Relaxed structures: AgCu2VSe4

In AgCu2VSe4, every Ag atom was replaced by Li, Na or Au. Each began in the structure of AgCu2VSe4, and the atoms and the lattice relaxed within its symmetry.

AgCu2VSe4 (P-42m), relaxed in PBEsol+U (VASP):
{"group": "P-42m", "cell": {"a": 5.615, "c": 5.953}, "sites": [["Ag", "1a", 0, 0, 0], ["Cu", "2f", 0, 0.5, 0.5], ["Se", "4n", 0.247, 0.247, 0.2805], ["V", "1c", 0, 0, 0.5]]}

AgCu2VSe4 (P-42m), relaxed in r2SCAN+SOC (our DFT code):
{"group": "P-42m", "cell": {"a": 5.614, "c": 6.078}, "sites": [["Ag", "1a", 0, 0, 0], ["Cu", "2f", 0, 0.5, 0.5], ["Se", "4n", 0.2466, 0.2466, 0.2833], ["V", "1c", 0, 0, 0.5]]}

AgCu2VSe4 (P-42m), relaxed in mBEEF (VASP):
{"group": "P-42m", "cell": {"a": 5.626, "c": 6.084}, "sites": [["Ag", "1a", 0, 0, 0], ["Cu", "2f", 0, 0.5, 0.5], ["Se", "4n", 0.2451, 0.2451, 0.2838], ["V", "1c", 0, 0, 0.5]]}

AgCu2VSe4 (P-42m), relaxed in HISS+SOC (our DFT code):
{"group": "P-42m", "cell": {"a": 5.696, "c": 6.177}, "sites": [["Ag", "1a", 0, 0, 0], ["Cu", "2f", 0, 0.5, 0.5], ["Se", "4n", 0.2376, 0.2376, 0.29], ["V", "1c", 0, 0, 0.5]]}

AgCu2VSe4 (P-42m), relaxed in BLYP (SIESTA):
{"group": "P-42m", "cell": {"a": 5.867, "c": 6.419}, "sites": [["Ag", "1a", 0, 0, 0], ["Cu", "2f", 0, 0.5, 0.5], ["Se", "4n", 0.2405, 0.2405, 0.2884], ["V", "1c", 0, 0, 0.5]]}

LiCu2VSe4 (P-42m), relaxed in PBEsol (our DFT code):
{"group": "P-42m", "cell": {"a": 5.482, "c": 6.12}, "sites": [["Cu", "2f", 0, 0.5, 0.5], ["Li", "1a", 0, 0, 0], ["Se", "4n", 0.2428, 0.2428, 0.2768], ["V", "1c", 0, 0, 0.5]]}

LiCu2VSe4 (P-42m), relaxed in r2SCAN (our DFT code):
{"group": "P-42m", "cell": {"a": 5.552, "c": 6.184}, "sites": [["Cu", "2f", 0, 0.5, 0.5], ["Li", "1a", 0, 0, 0], ["Se", "4n", 0.2399, 0.2399, 0.279], ["V", "1c", 0, 0, 0.5]]}

LiCu2VSe4 (P-42m), relaxed in r2SCAN+SOC (our DFT code):
{"group": "P-42m", "cell": {"a": 5.552, "c": 6.184}, "sites": [["Cu", "2f", 0, 0.5, 0.5], ["Li", "1a", 0, 0, 0], ["Se", "4n", 0.2399, 0.2399, 0.2789], ["V", "1c", 0, 0, 0.5]]}

LiCu2VSe4 (P-42m), relaxed in mBEEF (VASP):
{"group": "P-42m", "cell": {"a": 5.566, "c": 6.241}, "sites": [["Cu", "2f", 0, 0.5, 0.5], ["Li", "1a", 0, 0, 0], ["Se", "4n", 0.2376, 0.2376, 0.2799], ["V", "1c", 0, 0, 0.5]]}

LiCu2VSe4 (P-42m), relaxed in HISS+SOC (our DFT code):
{"group": "P-42m", "cell": {"a": 5.628, "c": 6.249}, "sites": [["Cu", "2f", 0, 0.5, 0.5], ["Li", "1a", 0, 0, 0], ["Se", "4n", 0.2317, 0.2317, 0.2839], ["V", "1c", 0, 0, 0.5]]}

LiCu2VSe4 (P-42m), relaxed in BLYP (SIESTA):
{"group": "P-42m", "cell": {"a": 5.807, "c": 6.424}, "sites": [["Cu", "2f", 0, 0.5, 0.5], ["Li", "1a", 0, 0, 0], ["Se", "4n", 0.2334, 0.2334, 0.2803], ["V", "1c", 0, 0, 0.5]]}

NaCu2VSe4 (P-42m), unstable to distortion according to a learned potential, relaxed in r2SCAN+SOC (our DFT code):
{"group": "P-42m", "cell": {"a": 5.569, "c": 7.101}, "sites": [["Cu", "2f", 0, 0.5, 0.5], ["Na", "1a", 0, 0, 0], ["Se", "4n", 0.2405, 0.2405, 0.3091], ["V", "1c", 0, 0, 0.5]]}

NaCu2VSe4 (P-42m), unstable to distortion according to a learned potential, relaxed in mBEEF (VASP):
{"group": "P-42m", "cell": {"a": 5.579, "c": 7.095}, "sites": [["Cu", "2f", 0, 0.5, 0.5], ["Na", "1a", 0, 0, 0], ["Se", "4n", 0.2391, 0.2391, 0.3083], ["V", "1c", 0, 0, 0.5]]}

NaCu2VSe4 (P-42m), unstable to distortion according to a learned potential, relaxed in HISS+SOC (our DFT code):
{"group": "P-42m", "cell": {"a": 5.646, "c": 7.179}, "sites": [["Cu", "2f", 0, 0.5, 0.5], ["Na", "1a", 0, 0, 0], ["Se", "4n", 0.2323, 0.2323, 0.3135], ["V", "1c", 0, 0, 0.5]]}

NaCu2VSe4 (P-42m), unstable to distortion according to a learned potential, relaxed in BLYP (SIESTA):
{"group": "P-42m", "cell": {"a": 5.817, "c": 7.236}, "sites": [["Cu", "2f", 0, 0.5, 0.5], ["Na", "1a", 0, 0, 0], ["Se", "4n", 0.2346, 0.2346, 0.3065], ["V", "1c", 0, 0, 0.5]]}

AuCu2VSe4 (P-42m), relaxed in PBEsol+U (VASP):
{"group": "P-42m", "cell": {"a": 5.631, "c": 5.815}, "sites": [["Au", "1a", 0, 0, 0], ["Cu", "2f", 0, 0.5, 0.5], ["Se", "4n", 0.2487, 0.2487, 0.2768], ["V", "1c", 0, 0, 0.5]]}

AuCu2VSe4 (P-42m), relaxed in r2SCAN+SOC (our DFT code):
{"group": "P-42m", "cell": {"a": 5.638, "c": 5.86}, "sites": [["Au", "1a", 0, 0, 0], ["Cu", "2f", 0, 0.5, 0.5], ["Se", "4n", 0.2484, 0.2484, 0.2774], ["V", "1c", 0, 0, 0.5]]}

AuCu2VSe4 (P-42m), relaxed in mBEEF (VASP):
{"group": "P-42m", "cell": {"a": 5.635, "c": 5.845}, "sites": [["Au", "1a", 0, 0, 0], ["Cu", "2f", 0, 0.5, 0.5], ["Se", "4n", 0.2466, 0.2466, 0.276], ["V", "1c", 0, 0, 0.5]]}

AuCu2VSe4 (P-42m), relaxed in HISS+SOC (our DFT code):
{"group": "P-42m", "cell": {"a": 5.725, "c": 5.884}, "sites": [["Au", "1a", 0, 0, 0], ["Cu", "2f", 0, 0.5, 0.5], ["Se", "4n", 0.2394, 0.2394, 0.2821], ["V", "1c", 0, 0, 0.5]]}

AuCu2VSe4 (P-42m), relaxed in BLYP (SIESTA):
{"group": "P-42m", "cell": {"a": 5.898, "c": 6.211}, "sites": [["Au", "1a", 0, 0, 0], ["Cu", "2f", 0, 0.5, 0.5], ["Se", "4n", 0.2431, 0.2431, 0.2848], ["V", "1c", 0, 0, 0.5]]}

NaCu2VSe4 (P-42m), held on the lattice of AgCu2VSe4, relaxed in HSE06 (our DFT code):
{"group": "P-42m", "cell": {"a": 5.697, "c": 6.162}, "sites": [["Cu", "2f", 0, 0.5, 0.5], ["Na", "1a", 0, 0, 0], ["Se", "4n", 0.2414, 0.2414, 0.2947], ["V", "1c", 0, 0, 0.5]]}

NaCu2VSe4 (P-42m), held on the lattice of AgCu2VSe4, relaxed in PBEsol (our DFT code):
{"group": "P-42m", "cell": {"a": 5.546, "c": 5.952}, "sites": [["Cu", "2f", 0, 0.5, 0.5], ["Na", "1a", 0, 0, 0], ["Se", "4n", 0.2528, 0.2528, 0.2872], ["V", "1c", 0, 0, 0.5]]}

NaCu2VSe4 (P-42m), held on the lattice of AgCu2VSe4, relaxed in r2SCAN (our DFT code):
{"group": "P-42m", "cell": {"a": 5.614, "c": 6.081}, "sites": [["Cu", "2f", 0, 0.5, 0.5], ["Na", "1a", 0, 0, 0], ["Se", "4n", 0.2483, 0.2483, 0.2903], ["V", "1c", 0, 0, 0.5]]}

NaCu2VSe4 (P-42m), held on the lattice of AgCu2VSe4, relaxed in r2SCAN+SOC (our DFT code):
{"group": "P-42m", "cell": {"a": 5.614, "c": 6.078}, "sites": [["Cu", "2f", 0, 0.5, 0.5], ["Na", "1a", 0, 0, 0], ["Se", "4n", 0.2483, 0.2483, 0.2902], ["V", "1c", 0, 0, 0.5]]}

NaCu2VSe4 (P-42m), held on the lattice of AgCu2VSe4, relaxed in mBEEF (VASP):
{"group": "P-42m", "cell": {"a": 5.626, "c": 6.086}, "sites": [["Cu", "2f", 0, 0.5, 0.5], ["Na", "1a", 0, 0, 0], ["Se", "4n", 0.247, 0.247, 0.2908], ["V", "1c", 0, 0, 0.5]]}

NaCu2VSe4 (P-42m), held on the lattice of AgCu2VSe4, relaxed in HISS+SOC (our DFT code):
{"group": "P-42m", "cell": {"a": 5.696, "c": 6.176}, "sites": [["Cu", "2f", 0, 0.5, 0.5], ["Na", "1a", 0, 0, 0], ["Se", "4n", 0.2392, 0.2392, 0.2966], ["V", "1c", 0, 0, 0.5]]}

NaCu2VSe4 (P-42m), held on the lattice of AgCu2VSe4, relaxed in BLYP (SIESTA):
{"group": "P-42m", "cell": {"a": 5.867, "c": 6.418}, "sites": [["Cu", "2f", 0, 0.5, 0.5], ["Na", "1a", 0, 0, 0], ["Se", "4n", 0.2402, 0.2402, 0.2929], ["V", "1c", 0, 0, 0.5]]}
